Relaxed surfaces of SnVO4 (Cmmm)

Miller indices refer to the conventional cell with roughly a = 6.5 Å, b = 6.5 Å, c = 3.1 Å. A slab's termination, or an adsorbate's site, needn't be the most stable one. Unless it was free, the lattice is the bulk crystal's, which may come from another functional.

A (010) slab with CO added as an adsorbate (1 C, 25 O, 6 Sn and 6 V atoms, net moment 6 μB), relaxed in r2SCAN+U with the first 12 atoms held:
38
Lattice="6.2143 0 0 0 6.476 0 0 0 23.5105" pbc="T T F"
O 0.078 6.471 6.057
O 3.185 6.471 6.057
O 1.557 1.977 6.996
O 4.664 1.978 6.996
O 1.557 4.488 6.994
O 4.664 4.488 6.994
V 1.444 6.471 7.061
V 4.551 6.471 7.062
Sn 0.002 3.233 7.33
Sn 3.109 3.233 7.331
O 3.055 6.469 8.468
O 6.162 6.469 8.468
O 3.095 3.229 9.302
O 6.201 3.228 9.306
O 1.54 1.365 10.513
O 4.647 1.364 10.515
V 1.533 3.235 10.512
V 4.651 3.235 10.512
O 1.536 5.098 10.504
O 4.647 5.099 10.507
Sn 3.092 6.47 10.503
Sn 6.2 6.473 10.509
O 3.091 3.24 11.696
O 6.198 3.237 11.732
O 3.126 6.451 12.544
O 0.027 6.461 12.554
Sn 3.077 3.243 13.657
Sn 6.184 3.231 13.73
V 1.648 6.471 13.938
O 1.535 1.971 13.982
O 4.607 1.972 13.986
O 1.536 4.49 14.026
O 4.626 4.493 14.017
V 4.744 6.47 13.954
O 3.001 0 14.965
O 6.101 0.016 14.974
C 6.167 2.989 16.301
O 6.153 2.768 17.401

A (010) slab with CO added as an adsorbate (1 C, 25 O, 6 Sn and 6 V atoms, net moment 6 μB), relaxed in r2SCAN+U with the first 12 atoms held:
38
Lattice="6.2143 0 0 0 6.476 0 0 0 23.5105" pbc="T T F"
O 0.078 6.471 6.057
O 3.185 6.471 6.057
O 1.557 1.977 6.996
O 4.664 1.978 6.996
O 1.557 4.488 6.994
O 4.664 4.488 6.994
V 1.444 6.471 7.061
V 4.551 6.471 7.062
Sn 0.002 3.233 7.33
Sn 3.109 3.233 7.331
O 3.055 6.469 8.468
O 6.162 6.469 8.468
O 3.095 3.228 9.302
O 6.202 3.228 9.305
O 1.538 1.363 10.514
O 4.646 1.362 10.515
V 1.534 3.23 10.51
V 4.652 3.23 10.511
O 1.537 5.096 10.504
O 4.647 5.096 10.505
Sn 3.092 6.466 10.503
Sn 6.199 6.468 10.508
O 3.091 3.237 11.696
O 6.199 3.234 11.731
O 3.126 6.451 12.545
O 0.024 6.457 12.551
Sn 3.08 3.234 13.656
Sn 6.187 3.226 13.725
V 1.652 6.465 13.939
V 4.749 6.465 13.949
O 1.54 1.966 13.987
O 4.616 1.965 13.984
O 1.535 4.486 14.02
O 4.623 4.487 14.017
O 6.107 0.003 14.971
O 3.003 6.471 14.967
C 6.18 3.067 16.311
O 6.184 2.926 17.424

A (010) slab with H2O added as an adsorbate (2 H, 25 O, 6 Sn and 6 V atoms, net moment 6 μB), relaxed in r2SCAN+U with the first 12 atoms held:
39
Lattice="6.2143 0 0 0 6.476 0 0 0 23.5105" pbc="T T F"
O 0.078 6.471 6.057
O 3.185 6.471 6.057
O 1.557 1.977 6.996
O 4.664 1.978 6.996
O 1.557 4.488 6.994
O 4.664 4.488 6.994
V 1.444 6.471 7.061
V 4.551 6.471 7.062
Sn 0.002 3.233 7.33
Sn 3.109 3.233 7.331
O 3.055 6.469 8.468
O 6.162 6.469 8.468
O 3.089 3.206 9.302
O 6.203 3.205 9.309
O 4.644 1.352 10.54
V 1.524 3.227 10.522
V 4.651 3.229 10.521
O 1.534 5.093 10.49
O 4.647 5.089 10.475
Sn 3.093 6.454 10.495
Sn 6.198 6.46 10.505
O 1.543 1.348 10.553
O 3.088 3.279 11.686
O 6.194 3.259 11.746
O 3.146 6.35 12.549
O 0.001 6.364 12.552
Sn 3.073 3.25 13.645
O 1.554 1.934 13.827
O 4.581 1.936 13.832
Sn 6.177 3.2 13.773
V 1.64 6.45 13.937
V 4.715 6.446 13.892
O 1.526 4.463 14.112
O 4.627 4.477 14.062
O 2.979 0.02 14.97
O 6.071 0.104 14.983
H 6.085 1.602 15.81
O 6.098 2.592 15.962
H 0.701 2.787 16.435

A (010) slab with H2O added as an adsorbate (2 H, 25 O, 6 Sn and 6 V atoms, net moment 6 μB), relaxed in r2SCAN+U with the first 12 atoms held:
39
Lattice="6.2143 0 0 0 6.476 0 0 0 23.5105" pbc="T T F"
O 0.078 6.471 6.057
O 3.185 6.471 6.057
O 1.557 1.977 6.996
O 4.664 1.978 6.996
O 1.557 4.488 6.994
O 4.664 4.488 6.994
V 1.444 6.471 7.061
V 4.551 6.471 7.062
Sn 0.002 3.233 7.33
Sn 3.109 3.233 7.331
O 3.055 6.469 8.468
O 6.162 6.469 8.468
O 0.018 3.212 9.324
O 3.08 3.216 9.31
Sn 6.195 6.466 10.445
O 4.645 1.349 10.515
O 4.654 5.097 10.466
Sn 3.095 6.453 10.511
O 1.534 1.333 10.593
V 1.538 3.226 10.562
V 4.692 3.227 10.562
O 1.524 5.112 10.554
O 3.131 3.266 11.688
O 6.199 3.239 11.809
O 6.011 6.405 12.509
O 3.185 6.374 12.577
Sn 3.157 3.237 13.653
V 4.814 6.442 13.737
O 1.66 1.893 13.772
O 4.651 1.899 13.881
O 1.625 4.515 13.946
Sn 0.061 3.18 13.972
O 4.689 4.503 14.076
V 1.889 6.459 14.095
O 0.116 0.07 15.063
O 3.172 6.47 15.11
H 0.07 0.896 15.597
O 0.227 2.749 15.924
H 5.882 3.283 16.495

A (010) slab (24 O, 6 Sn and 6 V atoms, net moment 6 μB), relaxed in r2SCAN+U with the first 12 atoms held:
36
Lattice="6.2143 0 0 0 6.476 0 0 0 23.5105" pbc="T T F"
O 0.078 6.471 6.057
O 3.185 6.471 6.057
O 1.557 1.977 6.996
O 4.664 1.978 6.996
O 1.557 4.488 6.994
O 4.664 4.488 6.994
V 1.444 6.471 7.061
V 4.551 6.471 7.062
Sn 0.002 3.233 7.33
Sn 3.109 3.233 7.331
O 3.055 6.469 8.468
O 6.162 6.469 8.468
O 3.093 3.234 9.303
O 6.198 3.234 9.303
O 1.537 1.368 10.505
O 4.645 1.368 10.506
V 1.533 3.233 10.508
V 4.64 3.233 10.507
O 1.537 5.099 10.509
O 4.644 5.099 10.51
Sn 3.091 6.471 10.507
Sn 6.198 6.471 10.507
O 3.088 3.233 11.713
O 6.197 3.233 11.713
O 3.127 -0.001 12.546
O 0.022 6.475 12.547
Sn 3.079 3.235 13.685
Sn 6.186 3.235 13.685
O 1.524 1.981 14.022
O 4.631 1.981 14.021
O 1.524 4.491 14.02
O 4.631 4.491 14.02
V 1.639 6.473 13.954
V 4.746 6.474 13.955
O 3.005 6.474 14.959
O 6.111 6.474 14.959
